Relaxed structures: P63/mmc Lu(0001) on Fm-3m Mg2Ge(111)

7 cells of Lu(0001) on 4 of Mg2Ge(111), with [41-50] along [10-1]; the film is strained by −3.1% and −3.1% in the plane and +2.1% along its normal. The learned potential PET-MAD placed the film on the substrate, for up to three pairs of terminations. DFT then relaxed up to 6 Å on each side of the interface, with the rest of the substrate held and the rest of the film rigid, and the same atoms of each slab alone.

The interface (Ge28Lu35Mg56), relaxed in r2SCAN+rVV10:
119
Lattice="8.9696 0 0 -4.4848 7.7679 0 0 0 50.4" pbc="T T F"
Mg 0 2.59 6.826
Mg 4.484 2.59 6.826
Mg -2.243 6.474 6.826
Mg 2.242 6.474 6.826
Ge 4.483 0 7.528
Ge 8.968 0 7.528
Ge 2.241 3.884 7.528
Ge 6.726 3.884 7.528
Mg 2.243 1.295 8.527
Mg 6.728 1.295 8.527
Mg 0.001 5.179 8.527
Mg 4.486 5.179 8.527
Mg 0.001 0 10.325
Mg 4.486 0 10.325
Mg -2.241 3.884 10.325
Mg 2.244 3.884 10.325
Ge 2.243 1.295 11.266
Ge 6.727 1.295 11.266
Ge 0 5.179 11.266
Ge 4.485 5.179 11.266
Mg 0 2.589 12.166
Mg 4.485 2.589 12.166
Mg -2.242 6.473 12.166
Mg 2.242 6.473 12.166
Mg 2.242 1.295 13.997
Mg 6.727 1.295 13.997
Mg 0 5.179 13.997
Mg 4.485 5.179 13.997
Ge 0 2.589 14.912
Ge 4.485 2.589 14.912
Ge -2.242 6.473 14.912
Ge 2.242 6.473 14.912
Mg 0 0 15.828
Mg 4.485 0 15.828
Mg -2.242 3.884 15.828
Mg 2.242 3.884 15.828
Mg 0 2.589 17.659
Mg 4.485 2.589 17.659
Mg -2.242 6.473 17.659
Mg 2.242 6.473 17.659
Ge 0 0 18.574
Ge 4.485 0 18.574
Ge -2.242 3.884 18.574
Ge 2.242 3.884 18.574
Mg 2.242 1.295 19.49
Mg 6.727 1.295 19.49
Mg 0 5.179 19.49
Mg 4.485 5.179 19.49
Mg 0 0 21.32
Mg 4.485 0 21.32
Mg -2.242 3.884 21.32
Mg 2.242 3.884 21.32
Ge 2.242 1.295 22.236
Ge 6.727 1.295 22.236
Ge 0 5.179 22.236
Ge 4.485 5.179 22.236
Mg 0 2.589 23.151
Mg 4.485 2.589 23.151
Mg -2.242 6.473 23.151
Mg 2.242 6.473 23.151
Mg 2.242 1.295 24.982
Mg 6.727 1.295 24.982
Mg 0 5.179 24.982
Mg 4.485 5.179 24.982
Ge -0.011 2.592 25.902
Ge 4.492 2.593 25.901
Ge -2.242 6.462 25.905
Ge 2.241 6.473 25.868
Mg 2.24 3.882 26.808
Mg 0 7.766 26.817
Mg 4.484 7.764 26.814
Mg 6.725 3.882 26.88
Mg 0.025 2.569 28.622
Mg 4.452 2.564 28.622
Mg -2.245 6.504 28.629
Mg 2.234 6.466 28.563
Ge 4.455 0.028 29.606
Ge 2.219 3.85 29.585
Ge -4.45 7.762 29.599
Ge 6.723 3.87 29.805
Mg 6.75 1.15 30.292
Mg 4.349 5.204 30.297
Mg 0.085 5.266 30.302
Mg 2.227 1.302 30.586
Lu 5.107 2.755 32.351
Lu -0.5 3.023 32.362
Lu -2.404 5.811 32.367
Lu 2.287 4.523 32.628
Lu 3.87 7.476 32.634
Lu 0.528 7.363 32.664
Lu 2.229 1.283 33.491
Lu 4.755 4.293 35.235
Lu 7.328 1.964 35.26
Lu -0.923 5.35 35.257
Lu 2.224 6.451 35.52
Lu 4.242 0.969 35.685
Lu 1.488 3.183 35.691
Lu -3.55 7.464 35.68
Lu 8.008 0.186 38.265
Lu 2.242 1.296 38.265
Lu 5.445 2.406 38.265
Lu -0.321 3.515 38.265
Lu 2.882 4.625 38.265
Lu -2.884 5.735 38.265
Lu 0.32 6.845 38.265
Lu 4.167 0.92 41.045
Lu 7.37 2.03 41.045
Lu 1.604 3.139 41.045
Lu 4.808 4.249 41.045
Lu -0.958 5.359 41.045
Lu 2.245 6.468 41.045
Lu -3.521 7.578 41.045
Lu 8.021 0.175 43.733
Lu 2.255 1.285 43.733
Lu 5.458 2.395 43.733
Lu -0.308 3.504 43.733
Lu 2.896 4.614 43.733
Lu -2.87 5.724 43.733
Lu 0.333 6.833 43.733

The strained slab of P63/mmc Lu(0001) alone (Lu35), relaxed in r2SCAN+rVV10:
35
Lattice="8.9696 0 0 -4.4848 7.7679 0 0 0 24" pbc="T T F"
Lu 7.963 0.126 6.437
Lu 2.197 1.236 6.437
Lu 5.401 2.346 6.437
Lu -0.366 3.455 6.437
Lu 2.838 4.565 6.437
Lu -2.928 5.675 6.437
Lu 0.275 6.785 6.437
Lu 4.104 0.873 9.211
Lu 7.308 1.982 9.211
Lu 1.541 3.092 9.211
Lu 4.745 4.202 9.211
Lu -1.021 5.312 9.211
Lu 2.182 6.421 9.211
Lu -3.584 7.531 9.211
Lu 7.988 0.143 12.003
Lu 2.222 1.252 12.003
Lu 5.425 2.362 12.003
Lu -0.341 3.472 12.003
Lu 2.863 4.581 12.003
Lu -2.904 5.691 12.003
Lu 0.3 6.801 12.003
Lu 4.147 0.876 14.783
Lu 7.351 1.986 14.783
Lu 1.585 3.095 14.783
Lu 4.788 4.205 14.783
Lu -0.978 5.315 14.783
Lu 2.225 6.425 14.783
Lu -3.541 7.534 14.783
Lu 8.002 0.132 17.471
Lu 2.235 1.241 17.471
Lu 5.439 2.351 17.471
Lu -0.327 3.461 17.471
Lu 2.876 4.57 17.471
Lu -2.89 5.68 17.471
Lu 0.313 6.79 17.471
